Relaxed crystal structures

Ta2NbBi (P4/nmm), relaxed in r2SCAN:
{"group": "P4/nmm", "origin": 2, "cell": {"a": 3.431, "c": 14.653}, "sites": [["Ta", "2c", 0.25, 0.25, 0.5544], ["Ta", "2c", 0.25, 0.25, 0.3378], ["Nb", "2c", 0.25, 0.25, 0.7635], ["Bi", "2c", 0.25, 0.25, 0.1158]]}

TaNbReIn (P4/nmm), relaxed in r2SCAN:
{"group": "P4/nmm", "origin": 2, "cell": {"a": 3.165, "c": 14.868}, "sites": [["Ta", "2c", 0.25, 0.25, 0.5606], ["Re", "2c", 0.25, 0.25, 0.3341], ["Nb", "2c", 0.25, 0.25, 0.7732], ["In", "2c", 0.25, 0.25, 0.0888]]}

ScNbN (P4/nmm), relaxed in r2SCAN:
{"group": "P4/nmm", "origin": 2, "cell": {"a": 3.246, "c": 15.822}, "sites": [["Nb", "2c", 0.25, 0.25, 0.5528], ["Nb", "2c", 0.25, 0.25, 0.3447], ["N", "2c", 0.25, 0.25, 0.213], ["Sc", "2c", 0.25, 0.25, 0.7936], ["Sc", "2c", 0.25, 0.25, 0.0687], ["N", "2c", 0.25, 0.25, 0.929]]}

NbPt3 (I4/mmm), relaxed in r2SCAN:
{"group": "I4/mmm", "cell": {"a": 3.939, "c": 8.063}, "sites": [["Nb", "2a", 0, 0, 0], ["Pt", "2b", 0, 0, 0.5], ["Pt", "4d", 0, 0.5, 0.25]]}

TiNbN2 (R-3m), relaxed in PBEsol:
{"group": "R-3m", "cell": {"a": 3.023, "c": 15.01}, "sites": [["Nb", "3a", 0, 0, 0], ["Ti", "3b", 0, 0, 0.5], ["N", "6c", 0, 0, 0.2449]]}

TiNbN2 (I41/amd), relaxed in r2SCAN:
{"group": "I4_1/amd", "origin": 1, "cell": {"a": 4.332, "c": 8.641}, "sites": [["Nb", "4a", 0, 0, 0], ["Ti", "4b", 0, 0, 0.5], ["N", "8e", 0, 0, 0.2556]]}

TiNbN2 (C2/m), relaxed in r2SCAN:
{"group": "C2/m", "cell": {"a": 10.265, "b": 3.047, "c": 5.253, "beta": 99.17}, "sites": [["Ti", "2a", 0, 0, 0], ["Ti", "2d", 0, 0.5, 0.5], ["Nb", "4i", 0.2502, 0, 0.7746], ["N", "4i", 0.1231, 0, 0.3766], ["N", "4i", 0.3894, 0, 0.1371]]}

Ti2Nb2N3 (Pmma), relaxed in r2SCAN:
{"group": "Pmma", "cell": {"a": 4.288, "b": 4.316, "c": 8.504}, "sites": [["Nb", "2e", 0.25, 0, 0.3747], ["N", "2e", 0.25, 0, 0.631], ["Ti", "2e", 0.25, 0, 0.8767], ["N", "2e", 0.25, 0, 0.1211], ["Nb", "2f", 0.25, 0.5, 0.6214], ["N", "2f", 0.25, 0.5, 0.878], ["Ti", "2f", 0.25, 0.5, 0.1208]]}

ScNbN2 (P63/mmc), relaxed in PBEsol:
{"group": "P6_3/mmc", "cell": {"a": 3.05, "c": 10.501}, "sites": [["Sc", "2a", 0, 0, 0], ["Nb", "2d", "1/3", "2/3", 0.75], ["N", "4f", "1/3", "2/3", 0.1242]]}

NbW2Au (P4/nmm), relaxed in r2SCAN:
{"group": "P4/nmm", "origin": 2, "cell": {"a": 3.255, "c": 12.597}, "sites": [["W", "2c", 0.25, 0.25, 0.5635], ["W", "2c", 0.25, 0.25, 0.3157], ["Nb", "2c", 0.25, 0.25, 0.8103], ["Au", "2c", 0.25, 0.25, 0.0646]]}

Nb2ReAu (P4/nmm), relaxed in r2SCAN:
{"group": "P4/nmm", "origin": 2, "cell": {"a": 3.267, "c": 12.689}, "sites": [["Nb", "2c", 0.25, 0.25, 0.5686], ["Re", "2c", 0.25, 0.25, 0.3095], ["Nb", "2c", 0.25, 0.25, 0.8112], ["Au", "2c", 0.25, 0.25, 0.0632]]}

Nb4N5 (I4/m), relaxed in PBEsol:
{"group": "I4/m", "cell": {"a": 6.826, "c": 4.262}, "sites": [["Nb", "8h", 0.2148, 0.3955, 0], ["N", "8h", 0.3054, 0.0925, 0], ["N", "2b", 0, 0, 0.5]]}

TaNb3N5 (Cm), relaxed in PBEsol:
{"group": "Im", "cell": {"a": 6.833, "b": 4.26, "c": 6.822, "beta": 90.12}, "sites": [["Nb", "2a", 0.215, 0, 0.395], ["Nb", "2a", 0.7854, 0, 0.6069], ["Nb", "2a", 0.4019, 0, 0.7825], ["Ta", "2a", 0.6083, 0, 0.2126], ["N", "2a", 0.3117, 0, 0.0924], ["N", "2a", 0.6983, 0, 0.9106], ["N", "2a", 0.9069, 0, 0.304], ["N", "2a", 0.095, 0, 0.6947], ["N", "2a", 0.5031, 0, 0.4956]]}
